Relaxed structures from a DFT study of an adlayer of CH on Si-terminated PtSi(011) (axes b < a < c)

They can include metastable forms and reference structures, such as a clean host or a free molecule. Learned potentials proposed many of the starting structures, and made any amorphous part.

A slab (CHPt48Si48), relaxed in rev-vdW-DF2 with the first 48 atoms held:
98
Lattice="13.2958 0 0 -5.9615 11.8844 0 0 0 25" pbc="T T F"
Si 6.135 1.099 6
Si 12.101 1.52 6
Si 1.321 4.07 6
Si 7.286 4.491 6
Si -3.494 7.041 6
Si 2.472 7.462 6
Si 4.988 10.012 6
Si -2.342 10.433 6
Pt 3.877 0.831 6.859
Pt 8.06 2.352 6.859
Pt -0.938 3.802 6.859
Pt 3.245 5.323 6.859
Pt 7.544 6.773 6.859
Pt -1.569 8.294 6.859
Pt 2.729 9.744 6.859
Pt 6.912 11.265 6.859
Pt 10.164 0.376 7.21
Pt 1.167 1.826 7.21
Pt 5.35 3.347 7.21
Pt 9.648 4.797 7.21
Pt 0.535 6.318 7.21
Pt 4.834 7.768 7.21
Pt -4.279 9.289 7.21
Pt 0.019 10.739 7.21
Si 7.906 0.108 8.069
Si 10.422 2.658 8.069
Si 3.091 3.079 8.069
Si 5.607 5.629 8.069
Si -1.723 6.051 8.069
Si 0.793 8.601 8.069
Si 6.758 9.022 8.069
Si -4.021 11.572 8.069
Si 4.608 0.151 9.099
Si 7.124 2.701 9.099
Si -0.206 3.122 9.099
Si 2.31 5.672 9.099
Si 8.275 6.093 9.099
Si -2.505 8.643 9.099
Si 3.461 9.065 9.099
Si 5.977 11.615 9.099
Pt 0.567 0.984 9.958
Pt 4.866 2.433 9.958
Pt 9.049 3.955 9.958
Pt 0.051 5.405 9.958
Pt 4.234 6.926 9.958
Pt 8.533 8.376 9.958
Pt -0.58 9.897 9.958
Pt 3.719 11.347 9.958
Pt -3.234 10.902 10.217
Pt 6.946 0.47 10.269
Pt 11.168 1.978 10.261
Pt 2.127 3.432 10.293
Pt 6.36 4.941 10.267
Pt -2.684 6.405 10.259
Pt 1.551 7.912 10.265
Pt 5.815 9.361 10.263
Si 7.783 10.593 11.042
Si 8.923 1.657 11.112
Si -1.969 4.269 11.129
Si 4.127 4.606 11.131
Si -0.676 7.564 11.104
Si 1.685 10.214 11.125
Si 2.831 1.306 11.152
Si 6.522 7.222 11.194
Si 4.3 10.544 12.248
Si -0.47 1.206 12.293
Si 5.505 1.658 12.287
Si 8.017 4.255 12.314
Si 0.741 4.539 12.314
Si 3.24 7.141 12.296
Si 9.216 7.527 12.291
Si -1.526 10.125 12.261
Pt -3.861 9.849 12.788
Pt 10.457 1.006 13.006
Pt 0.925 6.876 13.031
Pt 6.533 10.814 13.045
Pt 5.718 3.97 13.067
Pt 10.036 5.379 13.072
Pt 5.196 8.32 13.087
Pt 0.38 11.356 13.067
Pt 3.578 0.442 13.234
Pt 7.793 1.934 13.191
Pt 1.472 2.309 13.216
Pt -1.241 3.381 13.211
Pt 3.01 4.818 13.223
Pt -1.754 7.809 13.181
Pt 2.406 9.323 13.204
Pt 7.294 6.446 13.349
Si 4.953 6.107 14.149
Si 2.64 11.641 14.139
Si 3.819 2.697 14.194
Si 9.756 3.133 14.168
Si -0.969 5.665 14.168
Si 7.6 8.973 14.209
Si 0.145 9.059 14.168
Si -4.644 11.716 14.162
C 7.547 10.597 15.188
H 6.931 10.852 16.058

A slab (CHPt48Si48), relaxed in rev-vdW-DF2 with the first 48 atoms held:
98
Lattice="13.2958 0 0 -5.9615 11.8844 0 0 0 25" pbc="T T F"
Si 6.135 1.099 6
Si 12.101 1.52 6
Si 1.321 4.07 6
Si 7.286 4.491 6
Si -3.494 7.041 6
Si 2.472 7.462 6
Si 4.988 10.012 6
Si -2.342 10.433 6
Pt 3.877 0.831 6.859
Pt 8.06 2.352 6.859
Pt -0.938 3.802 6.859
Pt 3.245 5.323 6.859
Pt 7.544 6.773 6.859
Pt -1.569 8.294 6.859
Pt 2.729 9.744 6.859
Pt 6.912 11.265 6.859
Pt 10.164 0.376 7.21
Pt 1.167 1.826 7.21
Pt 5.35 3.347 7.21
Pt 9.648 4.797 7.21
Pt 0.535 6.318 7.21
Pt 4.834 7.768 7.21
Pt -4.279 9.289 7.21
Pt 0.019 10.739 7.21
Si 7.906 0.108 8.069
Si 10.422 2.658 8.069
Si 3.091 3.079 8.069
Si 5.607 5.629 8.069
Si -1.723 6.051 8.069
Si 0.793 8.601 8.069
Si 6.758 9.022 8.069
Si -4.021 11.572 8.069
Si 4.608 0.151 9.099
Si 7.124 2.701 9.099
Si -0.206 3.122 9.099
Si 2.31 5.672 9.099
Si 8.275 6.093 9.099
Si -2.505 8.643 9.099
Si 3.461 9.065 9.099
Si 5.977 11.615 9.099
Pt 0.567 0.984 9.958
Pt 4.866 2.433 9.958
Pt 9.049 3.955 9.958
Pt 0.051 5.405 9.958
Pt 4.234 6.926 9.958
Pt 8.533 8.376 9.958
Pt -0.58 9.897 9.958
Pt 3.719 11.347 9.958
Pt -2.662 6.401 10.228
Pt 6.952 0.468 10.269
Pt 11.175 1.973 10.271
Pt 2.137 3.44 10.267
Pt 6.361 4.941 10.253
Pt 1.546 7.914 10.265
Pt 5.797 9.37 10.257
Pt -3.26 10.886 10.268
Si 2.846 1.303 11.133
Si 8.901 1.713 11.113
Si 4.121 4.624 11.113
Si 6.509 7.232 11.116
Si -0.694 7.583 11.115
Si 1.696 10.207 11.136
Si 7.805 10.548 11.092
Si -1.998 4.266 11.197
Si 4.424 10.473 12.234
Si -0.374 1.24 12.257
Si 5.52 1.649 12.268
Si 0.643 4.592 12.34
Si 3.21 7.178 12.296
Si 9.184 7.648 12.281
Si -1.55 10.169 12.287
Si 8.082 4.214 12.39
Pt 10.646 0.884 12.826
Pt 5.694 3.984 13.006
Pt 10.004 5.531 12.959
Pt 0.891 6.932 13.042
Pt 1.542 2.439 13.061
Pt 5.199 8.344 13.06
Pt -3.86 9.908 13.074
Pt 0.403 11.344 13.099
Pt 3.599 0.448 13.218
Pt 7.797 1.957 13.195
Pt 2.983 4.885 13.187
Pt 7.223 6.394 13.209
Pt -1.764 7.915 13.211
Pt 6.751 10.76 13.171
Pt -1.357 3.416 13.325
Pt 2.457 9.395 13.261
Si 3.832 2.749 14.149
Si -1.111 5.708 14.101
Si 2.671 11.739 14.127
Si 1.303 0.177 14.16
Si 4.939 6.1 14.175
Si 7.51 8.651 14.185
Si 0.166 9.101 14.176
Si 9.853 2.439 14.546
C 10.041 0.632 15.045
H 10.785 0.131 15.675

A slab (C4H4Pt48Si48), relaxed in rev-vdW-DF2 with the first 48 atoms held:
104
Lattice="13.2958 0 0 -5.9615 11.8844 0 0 0 25" pbc="T T F"
Si 6.135 1.099 6
Si 12.101 1.52 6
Si 1.321 4.07 6
Si 7.286 4.491 6
Si -3.494 7.041 6
Si 2.472 7.462 6
Si 4.988 10.012 6
Si -2.342 10.433 6
Pt 3.877 0.831 6.859
Pt 8.06 2.352 6.859
Pt -0.938 3.802 6.859
Pt 3.245 5.323 6.859
Pt 7.544 6.773 6.859
Pt -1.569 8.294 6.859
Pt 2.729 9.744 6.859
Pt 6.912 11.265 6.859
Pt 10.164 0.376 7.21
Pt 1.167 1.826 7.21
Pt 5.35 3.347 7.21
Pt 9.648 4.797 7.21
Pt 0.535 6.318 7.21
Pt 4.834 7.768 7.21
Pt -4.279 9.289 7.21
Pt 0.019 10.739 7.21
Si 7.906 0.108 8.069
Si 10.422 2.658 8.069
Si 3.091 3.079 8.069
Si 5.607 5.629 8.069
Si -1.723 6.051 8.069
Si 0.793 8.601 8.069
Si 6.758 9.022 8.069
Si -4.021 11.572 8.069
Si 4.608 0.151 9.099
Si 7.124 2.701 9.099
Si -0.206 3.122 9.099
Si 2.31 5.672 9.099
Si 8.275 6.093 9.099
Si -2.505 8.643 9.099
Si 3.461 9.065 9.099
Si 5.977 11.615 9.099
Pt 0.567 0.984 9.958
Pt 4.866 2.433 9.958
Pt 9.049 3.955 9.958
Pt 0.051 5.405 9.958
Pt 4.234 6.926 9.958
Pt 8.533 8.376 9.958
Pt -0.58 9.897 9.958
Pt 3.719 11.347 9.958
Pt 6.963 0.461 10.226
Pt 6.342 4.95 10.248
Pt 5.814 9.419 10.241
Pt 11.173 1.967 10.256
Pt 2.128 3.402 10.299
Pt -2.682 6.403 10.267
Pt 1.543 7.91 10.279
Pt -3.251 10.868 10.29
Si 8.92 1.654 11.108
Si -1.956 4.256 11.132
Si 4.112 4.611 11.139
Si 6.564 7.252 11.091
Si -0.721 7.639 11.08
Si 7.806 10.589 11.111
Si 2.874 1.263 11.192
Si 1.636 10.214 11.201
Si 0.8 4.511 12.248
Si 3.243 7.188 12.236
Si -0.476 1.211 12.313
Si 5.471 1.738 12.286
Si 8.115 4.218 12.272
Si 9.223 7.55 12.266
Si -1.544 10.159 12.344
Si 4.137 10.578 12.308
Pt 1.016 6.808 12.86
Pt 5.144 8.4 12.861
Pt -3.836 9.852 12.904
Pt 10.443 1.035 13.014
Pt 6.477 10.831 13.026
Pt 0.305 11.505 12.955
Pt 1.518 2.372 13.083
Pt 5.77 4.02 13.066
Pt 10.088 5.364 13.105
Pt 7.807 1.997 13.2
Pt 7.358 6.378 13.156
Pt -1.768 7.851 13.16
Pt -1.196 3.427 13.259
Pt 3.138 4.903 13.315
Pt 3.561 0.519 13.377
Pt 2.212 9.388 13.353
Si -0.969 5.752 14.139
Si 5.102 6.284 14.111
Si 2.49 11.686 14.13
Si 3.929 2.796 14.219
Si 9.782 3.15 14.192
Si 6.985 8.486 14.51
Si -5.063 11.19 14.507
C 1.827 0.881 14.613
Si 0.202 8.37 14.585
C 8.554 9.427 14.976
C 0.411 6.559 15.078
C 6.338 6.939 15.342
H 2.068 1.311 15.591
H 1.159 6.075 15.717
H -3.998 9.029 15.679
H 6.721 6.422 16.231

A slab (C4H4Pt48Si48), relaxed in rev-vdW-DF2 with the first 48 atoms held:
104
Lattice="13.2958 0 0 -5.9615 11.8844 0 0 0 25" pbc="T T F"
Si 6.135 1.099 6
Si 12.101 1.52 6
Si 1.321 4.07 6
Si 7.286 4.491 6
Si -3.494 7.041 6
Si 2.472 7.462 6
Si 4.988 10.012 6
Si -2.342 10.433 6
Pt 3.877 0.831 6.859
Pt 8.06 2.352 6.859
Pt -0.938 3.802 6.859
Pt 3.245 5.323 6.859
Pt 7.544 6.773 6.859
Pt -1.569 8.294 6.859
Pt 2.729 9.744 6.859
Pt 6.912 11.265 6.859
Pt 10.164 0.376 7.21
Pt 1.167 1.826 7.21
Pt 5.35 3.347 7.21
Pt 9.648 4.797 7.21
Pt 0.535 6.318 7.21
Pt 4.834 7.768 7.21
Pt -4.279 9.289 7.21
Pt 0.019 10.739 7.21
Si 7.906 0.108 8.069
Si 10.422 2.658 8.069
Si 3.091 3.079 8.069
Si 5.607 5.629 8.069
Si -1.723 6.051 8.069
Si 0.793 8.601 8.069
Si 6.758 9.022 8.069
Si -4.021 11.572 8.069
Si 4.608 0.151 9.099
Si 7.124 2.701 9.099
Si -0.206 3.122 9.099
Si 2.31 5.672 9.099
Si 8.275 6.093 9.099
Si -2.505 8.643 9.099
Si 3.461 9.065 9.099
Si 5.977 11.615 9.099
Pt 0.567 0.984 9.958
Pt 4.866 2.433 9.958
Pt 9.049 3.955 9.958
Pt 0.051 5.405 9.958
Pt 4.234 6.926 9.958
Pt 8.533 8.376 9.958
Pt -0.58 9.897 9.958
Pt 3.719 11.347 9.958
Pt 6.359 4.941 10.234
Pt 1.554 7.915 10.25
Pt 6.957 0.474 10.277
Pt 11.185 1.965 10.286
Pt 2.128 3.422 10.309
Pt -2.686 6.382 10.303
Pt 5.808 9.38 10.279
Pt -3.247 10.879 10.3
Si 7.802 10.601 11.04
Si 8.921 1.709 11.064
Si 4.119 4.625 11.113
Si 6.516 7.224 11.122
Si -0.678 7.577 11.111
Si 1.685 10.202 11.13
Si 2.865 1.289 11.207
Si -1.927 4.254 11.183
Si 4.324 10.516 12.228
Si -0.404 1.242 12.281
Si 5.433 1.674 12.265
Si 8.064 4.219 12.314
Si 0.713 4.626 12.284
Si 3.258 7.179 12.294
Si 9.247 7.538 12.258
Si -1.526 10.141 12.257
Pt 10.584 0.969 12.878
Pt -3.771 9.844 12.934
Pt 5.719 4.036 12.979
Pt 0.967 6.96 13.012
Pt 6.631 10.784 13.046
Pt 7.716 1.929 13.089
Pt 1.513 2.453 13.061
Pt 10.023 5.401 13.074
Pt 5.178 8.35 13.097
Pt 0.341 11.349 13.068
Pt 3.022 4.907 13.21
Pt -1.711 7.834 13.211
Pt -1.24 3.477 13.336
Pt 7.256 6.437 13.253
Pt 2.428 9.408 13.271
Pt 3.588 0.512 13.376
Si 7.451 8.727 14.107
Si 2.598 11.72 14.105
Si 3.884 2.822 14.178
Si -0.876 5.758 14.205
Si 4.961 6.115 14.23
Si 0.148 9.101 14.221
Si -4.914 11.301 14.54
C 1.868 1.035 14.635
Si 9.502 2.401 14.56
C 10.375 3.993 14.649
C 9.899 0.67 15.075
C -4.554 9.584 15.12
H 2.12 1.476 15.605
H 10.655 4.428 15.614
H 10.65 0.235 15.741
H -3.822 9.172 15.82

A slab (C4H4Pt48Si48), relaxed in rev-vdW-DF2 with the first 48 atoms held:
104
Lattice="13.2958 0 0 -5.9615 11.8844 0 0 0 25" pbc="T T F"
Si 6.135 1.099 6
Si 12.101 1.52 6
Si 1.321 4.07 6
Si 7.286 4.491 6
Si -3.494 7.041 6
Si 2.472 7.462 6
Si 4.988 10.012 6
Si -2.342 10.433 6
Pt 3.877 0.831 6.859
Pt 8.06 2.352 6.859
Pt -0.938 3.802 6.859
Pt 3.245 5.323 6.859
Pt 7.544 6.773 6.859
Pt -1.569 8.294 6.859
Pt 2.729 9.744 6.859
Pt 6.912 11.265 6.859
Pt 10.164 0.376 7.21
Pt 1.167 1.826 7.21
Pt 5.35 3.347 7.21
Pt 9.648 4.797 7.21
Pt 0.535 6.318 7.21
Pt 4.834 7.768 7.21
Pt -4.279 9.289 7.21
Pt 0.019 10.739 7.21
Si 7.906 0.108 8.069
Si 10.422 2.658 8.069
Si 3.091 3.079 8.069
Si 5.607 5.629 8.069
Si -1.723 6.051 8.069
Si 0.793 8.601 8.069
Si 6.758 9.022 8.069
Si -4.021 11.572 8.069
Si 4.608 0.151 9.099
Si 7.124 2.701 9.099
Si -0.206 3.122 9.099
Si 2.31 5.672 9.099
Si 8.275 6.093 9.099
Si -2.505 8.643 9.099
Si 3.461 9.065 9.099
Si 5.977 11.615 9.099
Pt 0.567 0.984 9.958
Pt 4.866 2.433 9.958
Pt 9.049 3.955 9.958
Pt 0.051 5.405 9.958
Pt 4.234 6.926 9.958
Pt 8.533 8.376 9.958
Pt -0.58 9.897 9.958
Pt 3.719 11.347 9.958
Pt 6.326 4.95 10.238
Pt 5.808 9.416 10.237
Pt 6.946 0.458 10.256
Pt 11.197 1.957 10.251
Pt 2.128 3.424 10.322
Pt -2.683 6.392 10.29
Pt 1.546 7.913 10.271
Pt -3.243 10.874 10.306
Si 8.925 1.68 11.034
Si -1.97 4.262 11.149
Si 6.565 7.244 11.083
Si -0.681 7.575 11.116
Si 7.827 10.562 11.072
Si 2.858 1.28 11.216
Si 4.086 4.638 11.154
Si 1.668 10.211 11.175
Si 4.263 10.593 12.246
Si -0.354 1.183 12.283
Si 5.386 1.676 12.271
Si 8.041 4.224 12.256
Si 0.762 4.633 12.315
Si 3.159 7.243 12.293
Si 9.259 7.483 12.326
Si -1.57 10.144 12.257
Pt 5.143 8.38 12.845
Pt 10.616 1.02 12.862
Pt -3.805 9.8 12.938
Pt 7.672 1.959 13.01
Pt 5.662 4.04 13.021
Pt 6.595 10.758 13.014
Pt 1.533 2.427 13.115
Pt 0.934 6.965 13.097
Pt 0.291 11.356 13.084
Pt -1.199 3.42 13.215
Pt 10.021 5.277 13.215
Pt 7.329 6.372 13.159
Pt -1.748 7.793 13.205
Pt 3.045 4.991 13.336
Pt 3.564 0.507 13.412
Pt 2.4 9.502 13.353
Si 9.692 2.853 14.145
Si 5.077 6.294 14.13
Si 8.62 0.051 14.154
Si 3.868 2.833 14.192
Si -0.947 5.656 14.193
Si 0.095 9.107 14.198
Si 6.993 8.496 14.522
Si -4.99 11.179 14.534
C 1.835 0.906 14.645
C 9.867 1.163 15.031
C -4.721 9.409 15.025
C 6.311 6.963 15.356
H 2.076 1.336 15.623
H -3.983 8.993 15.725
H 10.592 0.901 15.813
H 6.69 6.457 16.254

A slab (C4H4Pt48Si48), relaxed in rev-vdW-DF2 with the first 48 atoms held:
104
Lattice="13.2958 0 0 -5.9615 11.8844 0 0 0 25" pbc="T T F"
Si 6.135 1.099 6
Si 12.101 1.52 6
Si 1.321 4.07 6
Si 7.286 4.491 6
Si -3.494 7.041 6
Si 2.472 7.462 6
Si 4.988 10.012 6
Si -2.342 10.433 6
Pt 3.877 0.831 6.859
Pt 8.06 2.352 6.859
Pt -0.938 3.802 6.859
Pt 3.245 5.323 6.859
Pt 7.544 6.773 6.859
Pt -1.569 8.294 6.859
Pt 2.729 9.744 6.859
Pt 6.912 11.265 6.859
Pt 10.164 0.376 7.21
Pt 1.167 1.826 7.21
Pt 5.35 3.347 7.21
Pt 9.648 4.797 7.21
Pt 0.535 6.318 7.21
Pt 4.834 7.768 7.21
Pt -4.279 9.289 7.21
Pt 0.019 10.739 7.21
Si 7.906 0.108 8.069
Si 10.422 2.658 8.069
Si 3.091 3.079 8.069
Si 5.607 5.629 8.069
Si -1.723 6.051 8.069
Si 0.793 8.601 8.069
Si 6.758 9.022 8.069
Si -4.021 11.572 8.069
Si 4.608 0.151 9.099
Si 7.124 2.701 9.099
Si -0.206 3.122 9.099
Si 2.31 5.672 9.099
Si 8.275 6.093 9.099
Si -2.505 8.643 9.099
Si 3.461 9.065 9.099
Si 5.977 11.615 9.099
Pt 0.567 0.984 9.958
Pt 4.866 2.433 9.958
Pt 9.049 3.955 9.958
Pt 0.051 5.405 9.958
Pt 4.234 6.926 9.958
Pt 8.533 8.376 9.958
Pt -0.58 9.897 9.958
Pt 3.719 11.347 9.958
Pt 2.144 3.435 10.225
Pt 6.933 0.491 10.295
Pt 11.203 1.958 10.296
Pt 6.353 4.941 10.26
Pt -2.679 6.381 10.306
Pt 1.543 7.928 10.274
Pt 5.802 9.372 10.256
Pt -3.271 10.88 10.28
Si 8.972 1.663 11.091
Si 4.099 4.625 11.116
Si 6.528 7.229 11.129
Si -0.685 7.577 11.141
Si 1.734 10.235 11.097
Si 7.76 10.612 11.085
Si 2.771 1.303 11.198
Si -1.938 4.244 11.191
Si 9.272 7.509 12.24
Si -1.561 10.168 12.232
Si 5.245 1.71 12.312
Si 8.014 4.233 12.297
Si 0.653 4.723 12.291
Si 3.309 7.157 12.261
Si 4.411 10.531 12.267
Si -0.405 1.258 12.351
Pt 10.599 0.948 12.919
Pt -3.795 9.798 12.863
Pt 7.629 1.972 12.963
Pt 1.436 2.609 12.963
Pt 5.632 4.027 13.01
Pt 0.257 11.482 12.951
Pt 10.012 5.386 13.085
Pt 0.959 6.967 13.104
Pt 5.266 8.342 13.084
Pt 2.536 9.331 13.122
Pt 2.999 4.969 13.223
Pt 6.706 10.836 13.166
Pt 7.286 6.42 13.263
Pt -1.668 7.902 13.299
Pt 3.319 0.507 13.362
Pt -1.27 3.505 13.377
Si 7.504 8.742 14.142
Si 0.327 9.212 14.133
Si 3.625 2.787 14.162
Si -0.906 5.779 14.238
Si 4.974 6.137 14.212
Si 2.216 11.37 14.429
Si 9.353 2.311 14.472
C 10.284 3.881 14.606
Si -4.625 11.351 14.585
C 9.623 0.556 14.982
C -4.406 9.543 15.078
C 0.577 10.765 15.131
H 10.523 4.294 15.592
H 10.349 0.172 15.711
H -3.66 9.054 15.715
H -0.083 11.219 15.879

A slab (C8H8Pt48Si48), relaxed in rev-vdW-DF2 with the first 48 atoms held:
112
Lattice="13.2958 0 0 -5.9615 11.8844 0 0 0 25" pbc="T T F"
Si 6.135 1.099 6
Si 12.101 1.52 6
Si 1.321 4.07 6
Si 7.286 4.491 6
Si -3.494 7.041 6
Si 2.472 7.462 6
Si 4.988 10.012 6
Si -2.342 10.433 6
Pt 3.877 0.831 6.859
Pt 8.06 2.352 6.859
Pt -0.938 3.802 6.859
Pt 3.245 5.323 6.859
Pt 7.544 6.773 6.859
Pt -1.569 8.294 6.859
Pt 2.729 9.744 6.859
Pt 6.912 11.265 6.859
Pt 10.164 0.376 7.21
Pt 1.167 1.826 7.21
Pt 5.35 3.347 7.21
Pt 9.648 4.797 7.21
Pt 0.535 6.318 7.21
Pt 4.834 7.768 7.21
Pt -4.279 9.289 7.21
Pt 0.019 10.739 7.21
Si 7.906 0.108 8.069
Si 10.422 2.658 8.069
Si 3.091 3.079 8.069
Si 5.607 5.629 8.069
Si -1.723 6.051 8.069
Si 0.793 8.601 8.069
Si 6.758 9.022 8.069
Si -4.021 11.572 8.069
Si 4.608 0.151 9.099
Si 7.124 2.701 9.099
Si -0.206 3.122 9.099
Si 2.31 5.672 9.099
Si 8.275 6.093 9.099
Si -2.505 8.643 9.099
Si 3.461 9.065 9.099
Si 5.977 11.615 9.099
Pt 0.567 0.984 9.958
Pt 4.866 2.433 9.958
Pt 9.049 3.955 9.958
Pt 0.051 5.405 9.958
Pt 4.234 6.926 9.958
Pt 8.533 8.376 9.958
Pt -0.58 9.897 9.958
Pt 3.719 11.347 9.958
Pt 6.953 0.482 10.218
Pt 5.842 9.432 10.229
Pt -3.259 10.872 10.243
Pt 11.175 1.967 10.292
Pt 2.135 3.457 10.291
Pt 6.33 4.913 10.313
Pt -2.692 6.408 10.283
Pt 1.522 7.896 10.358
Si 2.884 1.289 11.057
Si 8.889 1.686 11.104
Si -1.912 4.274 11.06
Si 6.597 7.226 11.068
Si 1.726 10.234 11.106
Si 4.101 4.636 11.199
Si -0.715 7.581 11.216
Si 7.784 10.602 11.173
Si 4.245 10.484 12.241
Si -0.484 1.04 12.263
Si 5.452 1.656 12.311
Si 7.897 4.139 12.252
Si 0.66 4.544 12.35
Si 3.114 6.968 12.316
Si 9.256 7.487 12.268
Si -1.506 10.012 12.316
Pt 5.081 8.23 12.635
Pt -3.909 9.718 12.831
Pt 10.385 0.871 12.948
Pt 9.956 5.291 12.866
Pt 0.402 11.325 12.881
Pt 1.451 2.283 12.951
Pt 3.552 0.262 13.06
Pt -1.291 3.218 13.057
Pt 7.331 6.284 13.121
Pt 0.776 6.781 13.125
Pt 2.387 9.173 13.083
Pt 7.751 1.969 13.184
Pt 6.482 10.721 13.155
Pt 3.019 4.755 13.342
Pt -1.754 7.837 13.321
Pt 5.599 3.821 13.439
Si 3.532 2.481 14.249
Si 8.652 0.075 14.51
Si 1.629 0.337 14.54
Si 5.484 6.963 14.517
Si 7.761 9.262 14.537
Si 9.796 2.722 14.552
Si -1.634 4.941 14.595
C -0.704 6.506 14.611
C 4.634 5.321 14.685
Si 0.657 9.687 14.708
C 9.901 4.539 14.986
C 7.146 7.563 15.113
C 2.41 10.222 15.092
C 7.653 11.018 15.172
C 3.167 1.018 15.34
C 8.662 1.622 15.494
H 9.176 5.063 15.622
H -0.464 6.991 15.566
H 4.483 4.9 15.689
H 3.081 9.785 15.845
H 7.697 7.097 15.943
H 7.038 11.342 16.024
H 3.775 0.602 16.15
H 8.039 1.891 16.355

A slab (C8H8Pt48Si48), relaxed in rev-vdW-DF2 with the first 48 atoms held:
112
Lattice="13.2958 0 0 -5.9615 11.8844 0 0 0 25" pbc="T T F"
Si 6.135 1.099 6
Si 12.101 1.52 6
Si 1.321 4.07 6
Si 7.286 4.491 6
Si -3.494 7.041 6
Si 2.472 7.462 6
Si 4.988 10.012 6
Si -2.342 10.433 6
Pt 3.877 0.831 6.859
Pt 8.06 2.352 6.859
Pt -0.938 3.802 6.859
Pt 3.245 5.323 6.859
Pt 7.544 6.773 6.859
Pt -1.569 8.294 6.859
Pt 2.729 9.744 6.859
Pt 6.912 11.265 6.859
Pt 10.164 0.376 7.21
Pt 1.167 1.826 7.21
Pt 5.35 3.347 7.21
Pt 9.648 4.797 7.21
Pt 0.535 6.318 7.21
Pt 4.834 7.768 7.21
Pt -4.279 9.289 7.21
Pt 0.019 10.739 7.21
Si 7.906 0.108 8.069
Si 10.422 2.658 8.069
Si 3.091 3.079 8.069
Si 5.607 5.629 8.069
Si -1.723 6.051 8.069
Si 0.793 8.601 8.069
Si 6.758 9.022 8.069
Si -4.021 11.572 8.069
Si 4.608 0.151 9.099
Si 7.124 2.701 9.099
Si -0.206 3.122 9.099
Si 2.31 5.672 9.099
Si 8.275 6.093 9.099
Si -2.505 8.643 9.099
Si 3.461 9.065 9.099
Si 5.977 11.615 9.099
Pt 0.567 0.984 9.958
Pt 4.866 2.433 9.958
Pt 9.049 3.955 9.958
Pt 0.051 5.405 9.958
Pt 4.234 6.926 9.958
Pt 8.533 8.376 9.958
Pt -0.58 9.897 9.958
Pt 3.719 11.347 9.958
Pt 6.967 0.499 10.216
Pt 11.168 1.963 10.248
Pt 5.837 9.413 10.222
Pt 2.138 3.464 10.287
Pt 6.331 4.911 10.311
Pt -2.686 6.415 10.296
Pt 1.52 7.886 10.335
Pt -3.27 10.87 10.255
Si 2.871 1.295 11.047
Si -1.917 4.254 11.047
Si 8.876 1.718 11.141
Si 6.62 7.206 11.088
Si 1.762 10.199 11.113
Si 4.107 4.635 11.212
Si -0.712 7.604 11.163
Si 7.763 10.6 11.161
Si -0.475 1.064 12.27
Si 5.395 1.644 12.265
Si 7.927 4.101 12.29
Si 0.679 4.597 12.326
Si 3.098 7.03 12.311
Si 9.228 7.444 12.325
Si -1.605 9.924 12.313
Si 4.301 10.479 12.25
Pt 5.12 8.23 12.646
Pt 0.265 11.264 12.683
Pt 10.41 0.858 12.824
Pt -3.961 9.698 12.829
Pt 1.435 2.322 12.955
Pt 9.981 5.209 12.955
Pt 3.481 0.251 13.051
Pt -1.268 3.234 13.056
Pt 7.616 1.899 13.176
Pt 7.334 6.239 13.162
Pt 2.484 9.199 13.151
Pt 6.528 10.734 13.177
Pt -1.717 7.691 13.325
Pt 5.529 3.835 13.37
Pt 2.989 4.844 13.351
Pt 0.859 6.714 13.537
Si 3.521 2.506 14.2
Si -1.221 5.43 14.282
Si 8.835 0.365 14.548
Si 5.492 6.977 14.542
Si 0.663 9.926 14.534
Si 1.62 0.384 14.576
Si 10.127 3.292 14.568
Si 7.771 9.264 14.583
C 4.635 5.338 14.688
C -0.144 8.255 14.705
C 2.317 10.535 15.132
C 8.797 2.116 15.209
C 7.148 7.564 15.153
C 7.673 11.03 15.207
C 3.179 1.068 15.334
C -1.635 3.971 15.368
H 4.501 4.89 15.682
H -0.314 7.849 15.712
H 7.689 7.095 15.987
H 2.877 10.088 15.965
H 7.036 11.354 16.043
H 8.18 2.453 16.054
H 3.793 0.674 16.151
H -1.033 3.556 16.184
